Relaxed structures from a DFT study of Ni at the coincidence interface of Ru(0001) with Ti-terminated TiN(111)

They can include metastable forms and reference structures, such as a clean host or a free molecule. Learned potentials proposed many of the starting structures, and made any amorphous part.

A periodic cell (N39NiRu95Ti52), relaxed in r2SCAN with the first 42 atoms held:
187
Lattice="10.8172 0 0 -5.4086 9.368 0 5.4086 -3.1227 22.3658" pbc="T T T"
N 11.245 -1.65 18.346
N 12.058 1.209 18.323
N 4.123 1.935 18.346
N 9.988 3.342 18.346
N 8.332 -2.351 18.398
N 14.12 -0.964 18.357
N 6.186 -0.238 18.398
N 9.146 0.509 18.357
N 7.038 2.648 18.37
N 2.091 4.081 18.357
N 4.997 4.837 18.37
N 7.913 5.509 18.37
N 0.021 6.216 18.398
Ti 4.906 -1.505 19.528
Ti 7.875 -0.608 19.528
Ti 10.822 0.037 19.503
Ti 2.873 0.724 19.503
Ti 5.772 1.468 19.542
Ti 11.661 2.865 19.503
Ti 6.649 4.332 19.535
Ti 9.567 5.004 19.542
Ti 1.758 5.74 19.528
Ti 4.608 6.523 19.542
Ti 12.869 -2.195 19.551
Ti 8.705 2.208 19.551
Ti 3.782 3.613 19.551
Ru 5.323 3.512 21.736
Ru 8.022 3.593 21.736
Ru 6.603 5.89 21.736
Ru 10.685 -1.152 21.754
Ru 13.416 -1.059 21.762
Ru 3.972 1.2 21.754
Ru 6.758 1.179 21.762
Ru 9.415 1.167 21.762
Ru 12.058 1.209 21.77
Ru 2.526 3.518 21.762
Ru 10.7 3.578 21.754
Ru 3.865 5.813 21.762
Ru 9.325 6.002 21.762
Ru 8.022 -1.197 21.864
Ru 5.342 -1.083 21.864
Ru 1.175 5.907 21.864
Ru 5.28 0.395 1.536
Ru 7.977 0.424 1.533
Ru 6.64 2.754 1.524
Ru -0.081 5.095 1.535
Ru 2.614 5.12 1.535
Ru 5.3 5.113 1.525
Ru 8.012 5.093 1.525
Ru -1.456 7.416 1.534
Ru 1.241 7.443 1.507
Ru 3.937 7.47 1.533
Ru 2.592 0.389 1.585
Ru 10.685 0.434 1.594
Ru 1.268 2.769 1.587
Ru 3.954 2.75 1.553
Ru 9.359 2.77 1.551
Ru 6.639 7.442 1.55
Ru 6.652 4.309 3.648
Ru -2.812 6.643 3.648
Ru 2.592 6.658 3.65
Ru 1.236 -0.384 3.671
Ru 3.957 -0.395 3.659
Ru 6.646 -0.381 3.65
Ru 9.334 -0.372 3.652
Ru -0.111 1.982 3.675
Ru 2.609 1.964 3.678
Ru 5.306 1.957 3.652
Ru 7.997 1.972 3.654
Ru -1.455 4.32 3.651
Ru 1.256 4.326 3.659
Ru 3.953 4.313 3.651
Ru -0.101 6.649 3.651
Ru 5.288 6.65 3.655
Ru 2.604 0.384 5.794
Ru 5.308 0.392 5.83
Ru 7.998 0.405 5.819
Ru 10.697 0.4 5.79
Ru 1.252 2.744 5.799
Ru 3.967 2.732 5.82
Ru 6.659 2.744 5.824
Ru 9.351 2.757 5.812
Ru -0.107 5.082 5.833
Ru 2.604 5.078 5.828
Ru 5.302 5.073 5.823
Ru 7.999 5.081 5.826
Ru -1.465 7.413 5.828
Ru 1.245 7.422 5.83
Ru 3.938 7.418 5.813
Ru 6.643 7.405 5.807
Ru 3.951 -0.404 7.93
Ru 9.363 -0.383 7.891
Ru 12.033 -0.401 7.855
Ru 2.619 1.924 7.898
Ru 5.327 1.942 7.941
Ru 8.027 1.967 7.945
Ru 10.709 1.954 7.881
Ru 1.254 4.274 7.93
Ru 3.955 4.261 7.938
Ru 9.35 4.309 7.946
Ru -0.113 6.636 7.946
Ru 2.594 6.617 7.95
Ru 5.277 6.614 7.939
Ru 7.976 6.64 7.938
Ru 6.672 -0.388 7.953
Ru 6.654 4.292 7.963
Ni 10.704 0.405 9.89
Ru 2.525 0.306 9.981
Ru 1.279 2.652 9.995
Ru 5.314 0.311 10.081
Ru 8.08 0.405 10.088
Ru 3.984 2.623 10.082
Ru 6.698 2.735 10.101
Ru 9.46 2.77 10.076
Ru 2.589 5.018 10.088
Ru 5.276 5.018 10.098
Ru -0.043 5.101 10.074
Ru 7.982 5.11 10.099
Ru -1.463 7.402 10.078
Ru 1.232 7.397 10.069
Ru 3.893 7.468 10.058
Ru 6.527 7.463 10.062
Ti 10.821 -0.036 12.226
Ti 5.012 -1.404 12.337
Ti 7.881 -0.722 12.32
Ti 2.97 0.832 12.293
Ti 5.828 1.503 12.285
Ti 8.669 2.173 12.296
Ti 0.737 2.973 12.313
Ti 3.735 3.674 12.294
Ti 6.643 4.352 12.301
Ti 9.513 5.077 12.286
Ti 1.644 5.817 12.332
Ti 4.595 6.478 12.271
Ti 7.523 7.229 12.275
N 9.574 -1.183 13.445
N 12.497 -0.439 13.415
N 10.374 1.678 13.409
N 2.459 2.471 13.442
N 4.576 0.277 13.477
N 7.456 0.961 13.487
N 5.384 3.169 13.467
N 8.298 3.849 13.468
N 0.386 4.613 13.488
N 3.315 5.34 13.486
N 6.26 6.037 13.456
N -1.649 6.751 13.488
N 1.237 7.471 13.512
Ti 11.233 -1.65 14.649
Ti 12.048 1.226 14.624
Ti 3.316 -0.933 14.659
Ti 6.221 -0.221 14.685
Ti 9.147 0.502 14.651
Ti 4.144 1.954 14.673
Ti 7.044 2.656 14.68
Ti 9.966 3.38 14.671
Ti 2.07 4.117 14.672
Ti 4.982 4.847 14.678
Ti 7.91 5.544 14.672
Ti -0.003 6.263 14.683
Ti 2.911 7.005 14.676
N 12.895 -2.144 15.906
N 4.98 -1.425 15.934
N 7.895 -0.699 15.93
N 10.812 0.019 15.887
N 2.898 0.743 15.895
N 5.804 1.463 15.923
N 8.72 2.171 15.907
N 11.637 2.898 15.897
N 3.734 3.633 15.912
N 6.648 4.343 15.916
N 9.561 5.053 15.923
N 1.661 5.79 15.934
N 4.579 6.515 15.917
Ti 12.483 -0.465 17.148
Ti 10.39 1.683 17.149
Ti 6.65 -1.91 17.198
Ti 9.563 -1.183 17.162
Ti 4.562 0.251 17.168
Ti 7.471 0.974 17.159
Ti 2.48 2.422 17.151
Ti 5.384 3.144 17.158
Ti 8.313 3.838 17.155
Ti 0.411 4.572 17.168
Ti 3.329 5.308 17.162
Ti 6.249 6.029 17.154
Ti 9.149 6.728 17.162

A periodic cell (N39NiRu95Ti52), relaxed in r2SCAN with the first 42 atoms held:
187
Lattice="10.8172 0 0 -5.4086 9.368 0 5.4086 -3.1227 22.3658" pbc="T T T"
N 11.245 -1.65 18.346
N 12.058 1.209 18.323
N 4.123 1.935 18.346
N 9.988 3.342 18.346
N 8.332 -2.351 18.398
N 14.12 -0.964 18.357
N 6.186 -0.238 18.398
N 9.146 0.509 18.357
N 7.038 2.648 18.37
N 2.091 4.081 18.357
N 4.997 4.837 18.37
N 7.913 5.509 18.37
N 0.021 6.216 18.398
Ti 4.906 -1.505 19.528
Ti 7.875 -0.608 19.528
Ti 10.822 0.037 19.503
Ti 2.873 0.724 19.503
Ti 5.772 1.468 19.542
Ti 11.661 2.865 19.503
Ti 6.649 4.332 19.535
Ti 9.567 5.004 19.542
Ti 1.758 5.74 19.528
Ti 4.608 6.523 19.542
Ti 12.869 -2.195 19.551
Ti 8.705 2.208 19.551
Ti 3.782 3.613 19.551
Ru 5.323 3.512 21.736
Ru 8.022 3.593 21.736
Ru 6.603 5.89 21.736
Ru 10.685 -1.152 21.754
Ru 13.416 -1.059 21.762
Ru 3.972 1.2 21.754
Ru 6.758 1.179 21.762
Ru 9.415 1.167 21.762
Ru 12.058 1.209 21.77
Ru 2.526 3.518 21.762
Ru 10.7 3.578 21.754
Ru 3.865 5.813 21.762
Ru 9.325 6.002 21.762
Ru 8.022 -1.197 21.864
Ru 5.342 -1.083 21.864
Ru 1.175 5.907 21.864
Ru 5.28 0.407 1.536
Ru 7.976 0.437 1.532
Ru 6.64 2.766 1.523
Ru -0.082 5.108 1.535
Ru 2.614 5.133 1.531
Ru 5.299 5.125 1.522
Ru 8.012 5.106 1.525
Ru -1.457 7.428 1.534
Ru 1.241 7.456 1.504
Ru 3.936 7.482 1.543
Ru 2.59 0.401 1.587
Ru 10.685 0.446 1.586
Ru 1.267 2.783 1.587
Ru 3.953 2.763 1.552
Ru 9.359 2.783 1.553
Ru 6.638 7.454 1.551
Ru 5.305 1.98 3.65
Ru 7.997 1.994 3.646
Ru -1.455 4.344 3.65
Ru 6.651 4.332 3.647
Ru -2.814 6.668 3.649
Ru 2.592 6.682 3.647
Ru 5.289 6.674 3.647
Ru 1.232 -0.359 3.68
Ru 3.954 -0.372 3.659
Ru 6.645 -0.357 3.658
Ru 9.333 -0.346 3.654
Ru -0.113 2.004 3.675
Ru 2.607 1.987 3.676
Ru 1.256 4.349 3.657
Ru 3.953 4.336 3.653
Ru -0.102 6.674 3.651
Ru 2.595 0.417 5.797
Ru 5.308 0.426 5.826
Ru 8 0.443 5.821
Ru 10.694 0.437 5.795
Ru 1.25 2.784 5.799
Ru 3.968 2.773 5.815
Ru 6.658 2.78 5.822
Ru 9.348 2.794 5.819
Ru -0.108 5.125 5.829
Ru 2.605 5.119 5.82
Ru 5.303 5.109 5.819
Ru 7.995 5.118 5.826
Ru -1.467 7.446 5.824
Ru 6.638 7.442 5.812
Ru 1.246 7.455 5.824
Ru 3.941 7.456 5.82
Ru 3.941 -0.359 7.915
Ru 9.343 -0.352 7.915
Ru 12.028 -0.361 7.89
Ru 2.616 1.974 7.881
Ru 5.325 1.984 7.934
Ru 8.022 2.015 7.937
Ru 10.712 2.022 7.89
Ru 1.255 4.341 7.92
Ru 3.958 4.309 7.941
Ru 9.35 4.364 7.938
Ru 2.611 6.677 7.943
Ru 5.265 6.659 7.922
Ru 7.971 6.683 7.937
Ru 6.663 -0.347 7.955
Ru 6.651 4.334 7.963
Ru -0.115 6.687 7.951
Ru 2.548 0.386 9.97
Ru 10.667 0.494 9.976
Ru 1.311 2.769 9.969
Ru 5.288 0.355 10.075
Ru 8.033 0.452 10.076
Ru 3.974 2.649 10.073
Ru 6.699 2.773 10.097
Ru 9.437 2.867 10.079
Ru 2.605 5.111 10.081
Ru 5.267 5.092 10.104
Ru -0.038 5.153 10.082
Ru 7.972 5.156 10.097
Ru 1.274 7.449 10.077
Ru -1.49 7.468 10.075
Ni 3.894 7.509 10.056
Ru 6.505 7.487 10.073
Ti 5.015 -1.435 12.327
Ti 7.875 -0.742 12.297
Ti 10.84 -0.089 12.302
Ti 2.985 0.797 12.308
Ti 5.839 1.486 12.283
Ti 8.694 2.14 12.289
Ti 0.723 2.922 12.306
Ti 3.726 3.657 12.287
Ti 6.645 4.329 12.292
Ti 9.512 5.048 12.286
Ti 1.624 5.789 12.34
Ti 4.593 6.442 12.257
Ti 7.522 7.197 12.278
N 9.558 -1.215 13.44
N 12.521 -0.469 13.433
N 10.374 1.645 13.437
N 2.459 2.445 13.437
N 6.249 6.014 13.45
N 4.588 0.255 13.477
N 7.46 0.941 13.481
N 5.383 3.151 13.461
N 8.297 3.824 13.463
N 0.384 4.577 13.483
N 3.31 5.32 13.48
N -1.646 6.726 13.486
N 1.238 7.453 13.508
Ti 12.056 1.207 14.636
Ti 11.231 -1.678 14.659
Ti 3.324 -0.956 14.664
Ti 6.223 -0.239 14.679
Ti 9.141 0.475 14.654
Ti 4.147 1.939 14.672
Ti 7.047 2.64 14.676
Ti 9.968 3.358 14.673
Ti 2.07 4.095 14.666
Ti 4.979 4.83 14.672
Ti 7.907 5.523 14.674
Ti -0.004 6.242 14.684
Ti 2.908 6.984 14.669
N 12.898 -2.159 15.907
N 4.985 -1.438 15.934
N 7.894 -0.714 15.93
N 10.811 0.004 15.894
N 2.904 0.73 15.897
N 5.806 1.45 15.921
N 8.718 2.159 15.908
N 11.638 2.886 15.898
N 3.734 3.621 15.91
N 6.647 4.33 15.914
N 9.56 5.04 15.922
N 1.661 5.776 15.933
N 4.576 6.501 15.916
Ti 12.483 -0.471 17.149
Ti 10.389 1.676 17.149
Ti 6.65 -1.914 17.197
Ti 9.563 -1.189 17.163
Ti 4.563 0.246 17.168
Ti 7.47 0.969 17.159
Ti 2.48 2.418 17.152
Ti 5.385 3.139 17.156
Ti 8.313 3.833 17.155
Ti 0.411 4.566 17.169
Ti 3.328 5.302 17.161
Ti 6.249 6.022 17.153
Ti 9.15 6.722 17.162

A periodic cell (N39NiRu95Ti52), relaxed in r2SCAN with the first 42 atoms held:
187
Lattice="10.8172 0 0 -5.4086 9.368 0 5.4086 -3.1227 22.3658" pbc="T T T"
N 11.245 -1.65 18.346
N 12.058 1.209 18.323
N 4.123 1.935 18.346
N 9.988 3.342 18.346
N 8.332 -2.351 18.398
N 14.12 -0.964 18.357
N 6.186 -0.238 18.398
N 9.146 0.509 18.357
N 7.038 2.648 18.37
N 2.091 4.081 18.357
N 4.997 4.837 18.37
N 7.913 5.509 18.37
N 0.021 6.216 18.398
Ti 4.906 -1.505 19.528
Ti 7.875 -0.608 19.528
Ti 10.822 0.037 19.503
Ti 2.873 0.724 19.503
Ti 5.772 1.468 19.542
Ti 11.661 2.865 19.503
Ti 6.649 4.332 19.535
Ti 9.567 5.004 19.542
Ti 1.758 5.74 19.528
Ti 4.608 6.523 19.542
Ti 12.869 -2.195 19.551
Ti 8.705 2.208 19.551
Ti 3.782 3.613 19.551
Ru 5.323 3.512 21.736
Ru 8.022 3.593 21.736
Ru 6.603 5.89 21.736
Ru 10.685 -1.152 21.754
Ru 13.416 -1.059 21.762
Ru 3.972 1.2 21.754
Ru 6.758 1.179 21.762
Ru 9.415 1.167 21.762
Ru 12.058 1.209 21.77
Ru 2.526 3.518 21.762
Ru 10.7 3.578 21.754
Ru 3.865 5.813 21.762
Ru 9.325 6.002 21.762
Ru 8.022 -1.197 21.864
Ru 5.342 -1.083 21.864
Ru 1.175 5.907 21.864
Ru 5.276 0.406 1.533
Ru 7.974 0.437 1.532
Ru 6.638 2.766 1.524
Ru -0.083 5.108 1.533
Ru 2.612 5.131 1.532
Ru 5.297 5.124 1.524
Ru 8.008 5.106 1.525
Ru -1.46 7.428 1.532
Ru 1.239 7.455 1.515
Ru 3.933 7.483 1.534
Ru 2.589 0.4 1.587
Ru 10.681 0.445 1.588
Ru 1.265 2.784 1.588
Ru 3.951 2.762 1.552
Ru 9.356 2.782 1.553
Ru 6.636 7.453 1.553
Ru 6.641 -0.357 3.647
Ru 5.3 1.98 3.649
Ru 7.993 1.994 3.648
Ru -1.461 4.342 3.65
Ru 3.948 4.335 3.648
Ru 6.646 4.332 3.647
Ru -2.82 6.668 3.649
Ru -0.107 6.673 3.648
Ru 2.588 6.681 3.647
Ru 5.282 6.674 3.65
Ru 1.228 -0.361 3.677
Ru 3.949 -0.373 3.665
Ru 9.329 -0.348 3.664
Ru -0.118 2.002 3.676
Ru 2.603 1.986 3.676
Ru 1.252 4.349 3.665
Ru 2.593 0.416 5.798
Ru 5.302 0.425 5.823
Ru 7.988 0.441 5.822
Ru 10.685 0.433 5.798
Ru 1.245 2.783 5.796
Ru 3.964 2.768 5.816
Ru 6.65 2.777 5.827
Ru 9.34 2.795 5.816
Ru -0.117 5.125 5.822
Ru 2.601 5.115 5.82
Ru 5.293 5.107 5.827
Ru 7.989 5.117 5.826
Ru -1.474 7.444 5.821
Ru 6.629 7.438 5.816
Ru 1.236 7.456 5.824
Ru 3.931 7.451 5.822
Ru 3.933 -0.365 7.927
Ru 6.656 -0.367 7.945
Ru 12.022 -0.362 7.88
Ru 9.336 -0.341 7.929
Ru 2.61 1.971 7.879
Ru 5.32 1.979 7.937
Ru 8.019 2.016 7.938
Ru 10.705 2.021 7.879
Ru 1.25 4.336 7.925
Ru 3.948 4.3 7.936
Ru 9.343 4.365 7.936
Ru -0.111 6.696 7.944
Ru 2.566 6.67 7.944
Ru 5.265 6.655 7.937
Ru 7.961 6.684 7.938
Ru 6.644 4.333 7.962
Ru 2.522 0.378 9.973
Ru 10.68 0.511 9.974
Ru 1.306 2.748 9.969
Ru 5.303 0.337 10.071
Ru 7.997 0.442 10.085
Ru 3.975 2.642 10.074
Ru 6.694 2.779 10.1
Ru 9.44 2.872 10.075
Ru 2.592 5.102 10.085
Ru 5.269 5.064 10.098
Ru -0.045 5.173 10.07
Ru 7.962 5.156 10.099
Ru -1.486 7.458 10.086
Ni 1.233 7.456 10.093
Ru 3.85 7.489 10.07
Ru 6.51 7.487 10.075
Ti 5.014 -1.426 12.306
Ti 7.895 -0.743 12.306
Ti 10.836 -0.097 12.305
Ti 2.987 0.797 12.305
Ti 5.847 1.484 12.275
Ti 8.696 2.139 12.286
Ti 0.728 2.921 12.306
Ti 3.735 3.658 12.287
Ti 6.652 4.332 12.304
Ti 9.521 5.056 12.277
Ti 1.638 5.792 12.306
Ti 4.591 6.453 12.277
Ti 7.527 7.197 12.286
N 12.522 -0.468 13.436
N 10.378 1.645 13.435
N 2.464 2.445 13.435
N 9.564 -1.214 13.471
N 4.589 0.257 13.473
N 7.469 0.942 13.485
N 5.387 3.151 13.463
N 8.304 3.824 13.463
N 0.393 4.581 13.472
N 3.308 5.318 13.484
N 6.262 6.015 13.463
N -1.641 6.732 13.484
N 1.243 7.454 13.482
Ti 12.06 1.208 14.634
Ti 11.24 -1.678 14.671
Ti 3.328 -0.953 14.665
Ti 6.225 -0.24 14.669
Ti 9.146 0.483 14.665
Ti 4.151 1.942 14.67
Ti 7.05 2.639 14.677
Ti 9.97 3.36 14.67
Ti 2.071 4.095 14.664
Ti 4.985 4.831 14.678
Ti 7.915 5.523 14.676
Ti 0.006 6.247 14.669
Ti 2.905 6.985 14.67
N 12.902 -2.158 15.909
N 4.988 -1.438 15.931
N 7.894 -0.713 15.93
N 10.815 0.005 15.897
N 2.906 0.732 15.897
N 5.807 1.45 15.919
N 8.721 2.161 15.909
N 11.64 2.888 15.896
N 3.735 3.622 15.909
N 6.65 4.331 15.914
N 9.567 5.042 15.919
N 1.66 5.776 15.93
N 4.577 6.501 15.92
Ti 6.65 -1.914 17.194
Ti 9.563 -1.19 17.166
Ti 12.484 -0.47 17.151
Ti 4.565 0.247 17.166
Ti 7.471 0.969 17.159
Ti 10.391 1.679 17.15
Ti 2.482 2.418 17.151
Ti 5.386 3.139 17.157
Ti 8.315 3.831 17.156
Ti 0.412 4.569 17.166
Ti 3.329 5.302 17.159
Ti 6.251 6.022 17.156
Ti 9.151 6.722 17.159

A periodic cell (N39NiRu95Ti52), relaxed in r2SCAN with the first 42 atoms held:
187
Lattice="10.8172 0 0 -5.4086 9.368 0 5.4086 -3.1227 22.3658" pbc="T T T"
N 11.245 -1.65 18.346
N 12.058 1.209 18.323
N 4.123 1.935 18.346
N 9.988 3.342 18.346
N 8.332 -2.351 18.398
N 14.12 -0.964 18.357
N 6.186 -0.238 18.398
N 9.146 0.509 18.357
N 7.038 2.648 18.37
N 2.091 4.081 18.357
N 4.997 4.837 18.37
N 7.913 5.509 18.37
N 0.021 6.216 18.398
Ti 4.906 -1.505 19.528
Ti 7.875 -0.608 19.528
Ti 10.822 0.037 19.503
Ti 2.873 0.724 19.503
Ti 5.772 1.468 19.542
Ti 11.661 2.865 19.503
Ti 6.649 4.332 19.535
Ti 9.567 5.004 19.542
Ti 1.758 5.74 19.528
Ti 4.608 6.523 19.542
Ti 12.869 -2.195 19.551
Ti 8.705 2.208 19.551
Ti 3.782 3.613 19.551
Ru 5.323 3.512 21.736
Ru 8.022 3.593 21.736
Ru 6.603 5.89 21.736
Ru 10.685 -1.152 21.754
Ru 13.416 -1.059 21.762
Ru 3.972 1.2 21.754
Ru 6.758 1.179 21.762
Ru 9.415 1.167 21.762
Ru 12.058 1.209 21.77
Ru 2.526 3.518 21.762
Ru 10.7 3.578 21.754
Ru 3.865 5.813 21.762
Ru 9.325 6.002 21.762
Ru 8.022 -1.197 21.864
Ru 5.342 -1.083 21.864
Ru 1.175 5.907 21.864
Ru 5.273 0.406 1.533
Ru 7.971 0.436 1.541
Ru 6.633 2.765 1.522
Ru -0.088 5.107 1.534
Ru 2.608 5.132 1.534
Ru 5.293 5.124 1.524
Ru 8.005 5.105 1.525
Ru -1.464 7.427 1.534
Ru 1.235 7.455 1.505
Ru 3.929 7.481 1.534
Ru 2.584 0.4 1.587
Ru 10.678 0.445 1.586
Ru 1.261 2.781 1.588
Ru 3.948 2.761 1.552
Ru 9.353 2.781 1.551
Ru 6.632 7.453 1.553
Ru 6.634 -0.36 3.648
Ru 7.986 1.994 3.645
Ru -1.467 4.342 3.649
Ru 3.943 4.334 3.649
Ru 6.639 4.331 3.646
Ru -2.826 6.666 3.65
Ru -0.114 6.671 3.649
Ru 1.221 -0.361 3.677
Ru 3.942 -0.373 3.659
Ru 9.322 -0.351 3.654
Ru -0.125 2.001 3.68
Ru 2.596 1.984 3.677
Ru 5.293 1.978 3.654
Ru 1.244 4.347 3.658
Ru 2.58 6.68 3.656
Ru 5.276 6.672 3.651
Ru 2.579 0.413 5.802
Ru 5.287 0.422 5.825
Ru 7.979 0.44 5.819
Ru 10.674 0.43 5.798
Ru 1.233 2.777 5.796
Ru 3.955 2.765 5.816
Ru 6.642 2.776 5.82
Ru 9.33 2.792 5.811
Ru -0.128 5.121 5.822
Ru 2.59 5.114 5.819
Ru 5.287 5.105 5.825
Ru 7.978 5.114 5.827
Ru -1.485 7.445 5.827
Ru 6.618 7.44 5.822
Ru 1.223 7.456 5.821
Ru 3.925 7.453 5.823
Ru 3.915 -0.362 7.926
Ru 12.003 -0.363 7.894
Ru 6.652 -0.347 7.937
Ru 9.306 -0.342 7.914
Ru 2.594 1.971 7.882
Ru 5.308 1.976 7.944
Ru 8.007 1.999 7.934
Ru 10.687 2.016 7.891
Ru 1.235 4.331 7.909
Ru 3.938 4.302 7.931
Ru 9.331 4.36 7.935
Ru -0.143 6.681 7.947
Ru 5.255 6.653 7.941
Ru 7.95 6.681 7.941
Ru 6.632 4.327 7.964
Ru 2.571 6.658 7.952
Ru 2.504 0.381 9.978
Ru 10.6 0.49 9.992
Ru 1.286 2.76 9.966
Ru 5.28 0.345 10.074
Ni 7.971 0.458 10.052
Ru 3.95 2.657 10.071
Ru 6.686 2.759 10.097
Ru 9.415 2.859 10.072
Ru -0.059 5.146 10.068
Ru 2.579 5.062 10.073
Ru 5.259 5.061 10.097
Ru 7.958 5.156 10.099
Ru -1.523 7.465 10.087
Ru 1.22 7.468 10.06
Ru 3.834 7.523 10.096
Ru 6.508 7.484 10.083
Ti 5.023 -1.425 12.328
Ti 7.907 -0.754 12.291
Ti 10.861 -0.1 12.303
Ti 2.997 0.796 12.305
Ti 5.839 1.494 12.271
Ti 8.707 2.141 12.277
Ti 0.737 2.925 12.306
Ti 3.745 3.66 12.295
Ti 6.658 4.335 12.294
Ti 9.526 5.052 12.284
Ti 1.651 5.802 12.322
Ti 4.606 6.46 12.273
Ti 7.534 7.198 12.296
N 12.536 -0.468 13.445
N 10.389 1.646 13.431
N 2.471 2.446 13.435
N 9.571 -1.211 13.469
N 4.599 0.257 13.478
N 7.472 0.943 13.455
N 5.395 3.153 13.461
N 8.311 3.823 13.458
N 0.4 4.585 13.474
N 3.32 5.322 13.484
N 6.269 6.013 13.463
N -1.634 6.727 13.489
N 1.258 7.462 13.498
Ti 12.067 1.209 14.636
Ti 11.244 -1.677 14.672
Ti 3.337 -0.953 14.668
Ti 6.24 -0.232 14.668
Ti 9.15 0.485 14.652
Ti 4.156 1.94 14.671
Ti 7.059 2.636 14.665
Ti 9.977 3.361 14.668
Ti 2.076 4.096 14.664
Ti 4.993 4.83 14.676
Ti 7.921 5.522 14.677
Ti 0.01 6.246 14.678
Ti 2.916 6.987 14.677
N 12.906 -2.159 15.911
N 4.994 -1.436 15.933
N 7.9 -0.709 15.929
N 10.817 0.007 15.895
N 2.91 0.733 15.899
N 5.813 1.452 15.919
N 8.725 2.16 15.904
N 11.644 2.888 15.896
N 3.74 3.622 15.91
N 6.654 4.33 15.915
N 9.571 5.041 15.921
N 1.666 5.777 15.932
N 4.583 6.501 15.921
Ti 10.392 1.678 17.149
Ti 6.651 -1.913 17.196
Ti 9.565 -1.188 17.164
Ti 12.487 -0.47 17.151
Ti 4.567 0.247 17.166
Ti 7.472 0.97 17.159
Ti 2.484 2.418 17.153
Ti 5.388 3.139 17.156
Ti 8.316 3.831 17.153
Ti 0.415 4.568 17.167
Ti 3.331 5.302 17.16
Ti 6.251 6.023 17.158
Ti 9.153 6.721 17.162
